Relaxed crystal structures

Nb2B (I4/mcm), relaxed in r2SCAN:
{"group": "I4/mcm", "cell": {"a": 5.797, "c": 4.906}, "sites": [["Nb", "8h", 0.1671, 0.6671, 0], ["B", "4a", 0, 0, 0.25]]}

NbS2 (I4/mcm), relaxed in r2SCAN:
{"group": "I4/mcm", "cell": {"a": 6.608, "c": 12.872}, "sites": [["Nb", "8h", 0.1479, 0.6479, 0], ["S", "16l", 0.3414, 0.8414, 0.1211]]}

Nb3O4N2 (I4/mcm), relaxed in r2SCAN:
{"group": "I4/mcm", "cell": {"a": 5.916, "c": 12.727}, "sites": [["Nb", "8h", 0.2318, 0.7318, 0], ["Nb", "4b", 0, 0.5, 0.25], ["O", "16l", 0.1786, 0.6786, 0.1587], ["N", "4c", 0, 0, 0], ["N", "4d", 0, 0.5, 0]]}

Nb2O3 (P4/mmm), relaxed in r2SCAN:
{"group": "P4/mmm", "cell": {"a": 4.083, "c": 8.385}, "sites": [["Nb", "2e", 0, 0.5, 0.5], ["Nb", "2g", 0, 0, 0.2282], ["O", "1a", 0, 0, 0], ["O", "1d", 0.5, 0.5, 0.5], ["O", "4i", 0, 0.5, 0.2491]]}

Nb5Si2S4 (I4/mcm), relaxed in r2SCAN:
{"group": "I4/mcm", "cell": {"a": 6.558, "c": 20.304}, "sites": [["Nb", "16l", 0.1673, 0.6673, 0.0912], ["Nb", "4c", 0, 0, 0], ["Si", "8h", 0.3705, 0.8705, 0], ["S", "16l", 0.3523, 0.8523, 0.1695]]}

Nb5Si2S4 (I4/mcm), relaxed in r2SCAN:
{"group": "I4/mcm", "cell": {"a": 6.663, "c": 21.65}, "sites": [["Nb", "16l", 0.1681, 0.6681, 0.079], ["Nb", "4c", 0, 0, 0], ["Si", "8h", 0.376, 0.876, 0], ["S", "8f", 0, 0, 0.1191], ["S", "8g", 0, 0.5, 0.1631]]}

Nb4BS4 (I4/mcm), relaxed in r2SCAN:
{"group": "I4/mcm", "cell": {"a": 14.563, "c": 4.495}, "sites": [["Nb", "16k", 0.1398, 0.0579, 0], ["S", "16k", 0.0927, 0.2237, 0], ["B", "4a", 0, 0, 0.25]]}

Nb4SiS4 (I4/mcm), relaxed in r2SCAN:
{"group": "I4/mcm", "cell": {"a": 14.791, "c": 4.605}, "sites": [["Nb", "16k", 0.1448, 0.06, 0], ["S", "16k", 0.0924, 0.2231, 0], ["Si", "4a", 0, 0, 0.25]]}

Nb4SiS4 (I4/mcm), relaxed in PBEsol:
{"group": "I4/mcm", "cell": {"a": 14.521, "c": 4.578}, "sites": [["Nb", "16k", 0.147, 0.0609, 0], ["S", "16k", 0.0935, 0.2256, 0], ["Si", "4a", 0, 0, 0.25]]}

CoNb4S4 (C2/m), relaxed in r2SCAN:
{"group": "C2/m", "cell": {"a": 17.241, "b": 4.662, "c": 9.477, "beta": 111.57}, "sites": [["Co", "4g", 0, 0.2463, 0], ["Nb", "4i", 0.0526, 0, 0.2611], ["Nb", "4i", 0.1365, 0, 0.0015], ["Nb", "4i", 0.3687, 0, 0.8097], ["Nb", "4i", 0.4446, 0, 0.1891], ["S", "4i", 0.0877, 0, 0.7154], ["S", "4i", 0.2031, 0, 0.288], ["S", "4i", 0.2997, 0, 0.9986], ["S", "4i", 0.4186, 0, 0.5939]]}

Nb4SiS4 (Ibam), no spin, relaxed in r2SCAN:
{"group": "Ibam", "cell": {"a": 9.66, "b": 17.284, "c": 4.616}, "sites": [["Nb", "8j", 0.092, 0.1239, 0], ["Nb", "8j", 0.2219, 0.9487, 0], ["Si", "4a", 0, 0, 0.25], ["S", "8j", 0.1411, 0.8093, 0], ["S", "8j", 0.1584, 0.5789, 0]]}

GeNb4S4 (I4/mcm), relaxed in r2SCAN:
{"group": "I4/mcm", "cell": {"a": 14.852, "c": 4.636}, "sites": [["Nb", "16k", 0.1475, 0.0611, 0], ["S", "16k", 0.0925, 0.2234, 0], ["Ge", "4a", 0, 0, 0.25]]}

Nb4PS4 (I4/mcm), relaxed in r2SCAN:
{"group": "I4/mcm", "cell": {"a": 14.677, "c": 4.664}, "sites": [["Nb", "16k", 0.1407, 0.0583, 0], ["S", "16k", 0.0924, 0.223, 0], ["P", "4a", 0, 0, 0.25]]}

TiNb3SiS4 (I4/mcm), relaxed in r2SCAN:
{"group": "I4/mcm", "cell": {"a": 15.54, "c": 9.196}, "sites": [["Ti", "8h", 0.1099, 0.6099, 0], ["Nb", "8h", 0.3941, 0.8941, 0], ["Nb", "16j", 0.3517, 0, 0.25], ["S", "16k", 0.226, 0.502, 0], ["S", "16l", 0.1622, 0.6622, 0.2456], ["Si", "8g", 0, 0.5, 0.1242]]}

ZrNb3SiS4 (I4/mcm), no spin, relaxed in r2SCAN:
{"group": "I4/mcm", "cell": {"a": 15.624, "c": 9.347}, "sites": [["Zr", "8h", 0.1169, 0.6169, 0], ["Nb", "8h", 0.3943, 0.8943, 0], ["Nb", "16j", 0.352, 0, 0.25], ["S", "16k", 0.2284, 0.4966, 0], ["S", "16l", 0.1629, 0.6629, 0.2569], ["Si", "8g", 0, 0.5, 0.1251]]}

Nb3MoBS4 (I4/mcm), relaxed in r2SCAN:
{"group": "I4/mcm", "cell": {"a": 15.33, "c": 8.934}, "sites": [["Mo", "8h", 0.0964, 0.5964, 0], ["Nb", "8h", 0.3987, 0.8987, 0], ["Nb", "16j", 0.3575, 0, 0.25], ["S", "16k", 0.227, 0.5031, 0], ["S", "16l", 0.1622, 0.6622, 0.2446], ["B", "8g", 0, 0.5, 0.1284]]}

BeNb4S4 (I4/mcm), no spin, relaxed in r2SCAN:
{"group": "I4/mcm", "cell": {"a": 14.373, "c": 4.53}, "sites": [["Nb", "16k", 0.1483, 0.0614, 0], ["S", "16k", 0.0945, 0.2277, 0], ["Be", "4a", 0, 0, 0.25]]}

Nb4CS4 (I4/mcm), no spin, relaxed in r2SCAN:
{"group": "I4/mcm", "cell": {"a": 14.525, "c": 4.507}, "sites": [["Nb", "16k", 0.1353, 0.0561, 0], ["S", "16k", 0.0923, 0.2229, 0], ["C", "4a", 0, 0, 0.25]]}

Nb4SiSeS3 (I4/mcm), relaxed in r2SCAN:
{"group": "I4/mcm", "cell": {"a": 15.895, "c": 9.265}, "sites": [["Nb", "16k", 0.1461, 0.5005, 0], ["Nb", "16l", 0.1025, 0.6025, 0.2522], ["Se", "8h", 0.1668, 0.6668, 0], ["S", "8h", 0.3416, 0.8416, 0], ["S", "16j", 0.2756, 0, 0.25], ["Si", "8g", 0, 0.5, 0.1249]]}
